Relaxed structures: Fddd TiSi2(001) on I4/mmm SnF4(001)

5 cells of TiSi2(001) on 6 of SnF4(001), with [010] along [100]; the film is strained by +2.1% and −1.2% in the plane and +0.1% along its normal. The learned potential PET-MAD placed the film on the substrate, for up to three pairs of terminations. DFT then relaxed up to 6 Å on each side of the interface, with the rest of the substrate held and the rest of the film rigid, and the same atoms of each slab alone.

The interface (120 F, 60 Si, 30 Sn and 30 Ti atoms), relaxed in r2SCAN+rVV10:
240
Lattice="-8.1294 0 0 -4.0647 -12.1941 0 0 0 46.08" pbc="T T F"
F -8.141 -8.129 7.036
F -4.076 -8.129 7.036
F -8.141 -4.064 7.036
F -4.076 -4.064 7.036
F -4.076 0 7.036
F -0.011 0 7.036
F -8.131 -10.164 8.899
F -4.066 -10.164 8.899
F -10.166 -8.133 8.899
Sn -8.133 -8.133 8.914
F -6.101 -8.133 8.899
Sn -4.068 -8.133 8.914
F -8.131 -6.1 8.899
F -4.066 -6.1 8.899
Sn -8.133 -4.068 8.914
F -6.101 -4.068 8.899
Sn -4.068 -4.068 8.914
F -2.037 -4.068 8.899
F -8.131 -2.035 8.899
F -4.066 -2.035 8.899
F -6.101 -0.004 8.899
Sn -4.068 -0.004 8.914
F -2.037 -0.004 8.899
Sn -0.004 -0.004 8.914
F -8.133 -12.192 10.804
F -4.069 -12.192 10.804
F -8.133 -8.127 10.804
F -4.069 -8.127 10.804
F -8.133 -4.062 10.804
F -4.069 -4.062 10.804
F -10.164 -10.16 10.937
F -6.099 -10.16 10.937
F -6.099 -6.096 10.937
F -2.034 -6.096 10.937
F -6.099 -2.031 10.937
F -2.034 -2.031 10.937
Sn -10.162 -10.162 12.828
F -8.129 -10.162 12.828
Sn -6.097 -10.162 12.828
F -4.065 -10.162 12.828
F -10.162 -8.129 12.828
F -6.097 -8.129 12.828
F -8.129 -6.097 12.828
Sn -6.097 -6.097 12.828
F -4.065 -6.097 12.828
Sn -2.032 -6.097 12.828
F -6.097 -4.065 12.828
F -2.032 -4.065 12.828
F -8.129 -2.032 12.828
Sn -6.097 -2.032 12.828
F -4.065 -2.032 12.828
Sn -2.032 -2.032 12.828
F -6.097 0 12.828
F -2.032 0 12.828
F -10.162 -10.162 14.728
F -6.097 -10.162 14.728
F -8.129 -8.129 14.731
F -4.065 -8.129 14.731
F -6.097 -6.097 14.728
F -2.032 -6.097 14.728
F -8.129 -4.065 14.731
F -4.065 -4.065 14.731
F -6.097 -2.032 14.728
F -2.032 -2.032 14.728
F -4.065 0 14.731
F 0 0 14.731
F -8.129 -10.162 16.631
F -4.065 -10.162 16.631
F -10.162 -8.129 16.631
Sn -8.129 -8.129 16.631
F -6.097 -8.129 16.631
Sn -4.065 -8.129 16.631
F -8.129 -6.097 16.631
F -4.065 -6.097 16.631
Sn -8.129 -4.065 16.631
F -6.097 -4.065 16.631
Sn -4.065 -4.065 16.631
F -2.032 -4.065 16.631
F -8.129 -2.032 16.631
F -4.065 -2.032 16.631
F -6.097 0 16.631
Sn -4.065 0 16.631
F -2.032 0 16.631
Sn 0 0 16.631
F -10.162 -10.162 18.534
F -6.097 -10.162 18.534
F -8.129 -8.129 18.532
F -4.065 -8.129 18.532
F -6.097 -6.097 18.534
F -2.032 -6.097 18.534
F -8.129 -4.065 18.532
F -4.065 -4.065 18.532
F -6.097 -2.032 18.534
F -2.032 -2.032 18.534
F -4.065 0 18.532
F 0 0 18.532
Sn -10.162 -10.162 20.434
F -8.129 -10.162 20.434
Sn -6.097 -10.162 20.434
F -4.065 -10.162 20.434
F -10.162 -8.129 20.434
F -6.097 -8.129 20.434
F -8.129 -6.097 20.434
Sn -6.097 -6.097 20.434
F -4.065 -6.097 20.434
Sn -2.032 -6.097 20.434
F -6.097 -4.065 20.434
F -2.032 -4.065 20.434
F -8.129 -2.032 20.434
Sn -6.097 -2.032 20.434
F -4.065 -2.032 20.434
Sn -2.032 -2.032 20.434
F -6.097 0 20.434
F -2.032 0 20.434
F -4.077 -0.038 22.042
F -4.182 -8.18 22.227
F -6.141 -10.281 22.339
F -10.089 -10.108 22.344
F -10.153 -6.135 22.342
F -6.167 -5.952 22.306
F -6.105 -2.088 22.331
F -1.998 -2.033 22.326
F -12.11 -12.16 22.437
F -8.159 -3.918 22.503
F -3.963 -4.07 22.648
F -7.88 -8.159 22.748
Sn -8.018 -11.481 23.853
Sn -3.386 -7.776 24.002
F -3.942 -1.599 24.203
Sn -12.078 -11.976 24.334
F -5.492 -7.04 24.394
F -7.955 -5.838 24.395
Sn -8.028 -3.846 24.381
F -3.788 -10.03 24.517
Sn -7.278 -7.812 24.534
Sn -3.961 -3.506 24.464
F -1.8 -0.016 24.544
F -6.028 -3.746 24.606
F -6.098 -0.031 24.554
F -1.881 -3.57 24.674
F -7.966 -1.886 24.705
F -6.402 -9.465 24.977
F -9.021 -8.016 25.313
F -3.79 -5.226 25.285
F -12.065 -12.015 26.393
F -8.049 -4.237 26.355
F -4.215 -2.801 26.392
F -4.097 -7.579 26.548
F -8.395 -10.149 26.601
F -6.785 -7.339 26.617
Ti -4.096 -12.101 28.349
Ti -4.046 -7.29 28.334
Si -6.947 -7.068 28.321
Ti -4.117 -2.461 28.345
Ti -8.227 -9.818 28.357
Ti -8.196 -4.704 28.374
Si -5.426 -9.879 28.536
Si -9.429 -7.331 28.5
Si -2.78 -4.786 28.533
Si -1.45 -2.28 28.507
Si -2.736 -0.049 28.495
Si -10.963 -9.567 28.594
Si -5.396 -5.041 28.552
Si -6.943 -2.225 28.561
Si -5.357 -0.182 28.57
Ti -6.174 -8.461 30.487
Si -7.456 -10.961 30.576
Ti -10.176 -10.945 30.573
Si -4.784 -10.935 30.617
Si -8.877 -8.494 30.59
Si -3.445 -8.466 30.632
Si -4.775 -6.081 30.626
Ti -2.056 -6.057 30.619
Si -7.509 -6.012 30.577
Si -8.895 -3.565 30.572
Ti -6.164 -3.611 30.565
Si -3.422 -3.614 30.599
Si -4.785 -1.238 30.636
Si -7.491 -1.121 30.624
Ti -2.08 -1.167 30.695
Si -10.897 -12.119 32.74
Ti -8.165 -12.144 32.737
Si -9.493 -9.715 32.728
Si -6.855 -9.687 32.701
Ti -4.112 -9.699 32.746
Ti -8.182 -7.264 32.723
Si -5.455 -7.291 32.721
Si -9.495 -4.82 32.733
Si -6.85 -4.821 32.717
Ti -4.114 -4.834 32.741
Ti -8.193 -2.382 32.737
Si -5.465 -2.419 32.736
Si -5.434 -12.131 32.768
Si -2.784 -7.255 32.752
Si -2.798 -2.397 32.766
Ti -6.144 -10.922 34.845
Ti -10.209 -8.483 34.845
Ti -6.144 -6.044 34.845
Ti -2.08 -3.605 34.845
Ti -6.144 -1.167 34.845
Si -11.537 -10.933 34.852
Si -8.883 -10.909 34.852
Si -7.472 -8.494 34.852
Si -4.818 -8.47 34.852
Si -3.407 -6.055 34.852
Si -8.883 -6.031 34.852
Si -7.472 -3.616 34.852
Si -4.818 -3.592 34.852
Si -3.407 -1.178 34.852
Si -0.753 -1.153 34.852
Si -6.839 -12.154 36.943
Si -9.524 -12.123 36.943
Si -10.904 -9.715 36.943
Si -5.459 -9.684 36.943
Si -6.839 -7.276 36.943
Si -9.524 -7.245 36.943
Si -5.459 -4.807 36.943
Si -2.775 -4.837 36.943
Si -6.839 -2.398 36.943
Si -1.395 -2.368 36.943
Ti -4.117 -12.139 36.985
Ti -8.182 -9.7 36.985
Ti -4.117 -7.261 36.985
Ti -8.182 -4.822 36.985
Ti -4.117 -2.384 36.985
Si -4.864 -10.8 39.049
Si -8.928 -8.361 39.049
Si -4.864 -5.922 39.049
Si -8.928 -3.483 39.049
Si -4.864 -1.044 39.049
Si -7.442 -11.038 39.051
Ti -10.214 -10.919 39.057
Si -3.378 -8.6 39.051
Ti -6.149 -8.48 39.057
Si -7.442 -6.161 39.051
Ti -2.084 -6.042 39.057
Si -3.378 -3.722 39.051
Ti -6.149 -3.603 39.057
Si -7.442 -1.283 39.051
Ti -2.084 -1.164 39.057

The strained slab of Fddd TiSi2(001) alone (60 Si and 30 Ti atoms), relaxed in r2SCAN+rVV10:
90
Lattice="-8.1294 0 0 -4.0647 -12.1941 0 0 0 24" pbc="T T F"
Si -9.405 -12.152 6.686
Ti -4.079 -12.046 6.721
Si -6.883 -11.941 6.687
Si -5.34 -9.713 6.686
Ti -8.143 -9.607 6.721
Si -10.948 -9.502 6.687
Si -9.405 -7.274 6.686
Ti -4.079 -7.168 6.721
Si -6.883 -7.063 6.687
Si -5.34 -4.835 6.686
Ti -8.143 -4.729 6.721
Si -2.819 -4.624 6.687
Si -1.276 -2.397 6.686
Ti -4.079 -2.291 6.721
Si -6.883 -2.186 6.687
Ti -10.176 -10.827 8.769
Si -7.445 -10.827 8.824
Si -4.777 -10.827 8.824
Si -8.842 -8.388 8.824
Ti -6.111 -8.388 8.769
Si -3.38 -8.388 8.824
Si -7.445 -5.949 8.824
Si -4.777 -5.949 8.824
Ti -2.046 -5.949 8.769
Si -8.842 -3.51 8.824
Ti -6.111 -3.51 8.769
Si -3.38 -3.51 8.824
Si -7.445 -1.071 8.824
Si -4.777 -1.071 8.824
Ti -2.046 -1.071 8.769
Si -5.407 -12.063 10.934
Si -10.879 -12.029 10.934
Ti -8.143 -12.046 10.945
Si -9.472 -9.624 10.934
Si -6.814 -9.591 10.934
Ti -4.078 -9.608 10.945
Ti -8.143 -7.169 10.945
Si -5.407 -7.186 10.934
Si -2.749 -7.152 10.934
Si -9.472 -4.747 10.934
Si -6.814 -4.713 10.934
Ti -4.078 -4.73 10.945
Ti -8.143 -2.291 10.945
Si -5.407 -2.308 10.934
Si -2.749 -2.274 10.934
Si -11.502 -10.838 13.049
Si -8.848 -10.814 13.048
Ti -6.109 -10.827 13.041
Ti -10.174 -8.388 13.041
Si -7.437 -8.399 13.049
Si -4.783 -8.375 13.048
Si -3.372 -5.961 13.049
Si -8.848 -5.936 13.048
Ti -6.109 -5.949 13.041
Si -7.437 -3.522 13.049
Si -4.783 -3.497 13.048
Ti -2.045 -3.511 13.041
Ti -6.109 -1.072 13.041
Si -3.372 -1.083 13.049
Si -0.719 -1.059 13.048
Si -6.804 -12.059 15.139
Si -9.489 -12.028 15.139
Si -10.869 -9.62 15.139
Si -5.424 -9.59 15.139
Si -9.489 -7.151 15.139
Si -6.804 -7.181 15.139
Si -5.424 -4.712 15.139
Si -2.739 -4.743 15.139
Si -6.804 -2.304 15.139
Si -1.359 -2.273 15.139
Ti -4.082 -12.044 15.182
Ti -8.147 -9.605 15.182
Ti -4.082 -7.167 15.182
Ti -8.147 -4.728 15.182
Ti -4.082 -2.289 15.182
Si -7.407 -10.944 17.248
Si -4.829 -10.705 17.245
Si -3.342 -8.505 17.248
Si -8.893 -8.266 17.245
Si -7.407 -6.066 17.248
Si -4.829 -5.827 17.245
Si -3.342 -3.627 17.248
Si -8.893 -3.389 17.245
Si -7.407 -1.188 17.248
Si -4.829 -0.95 17.245
Ti -10.179 -10.825 17.253
Ti -6.114 -8.386 17.253
Ti -2.05 -5.947 17.253
Ti -6.114 -3.508 17.253
Ti -2.05 -1.069 17.253
